Relaxed crystal structures

Hf2ZrO (P63/mmc), relaxed in r2SCAN:
{"group": "P6_3/mmc", "cell": {"a": 3.236, "c": 15.492}, "sites": [["Hf", "4f", "1/3", "2/3", 0.5869], ["Zr", "2c", "1/3", "2/3", 0.25], ["O", "2a", 0, 0, 0]]}
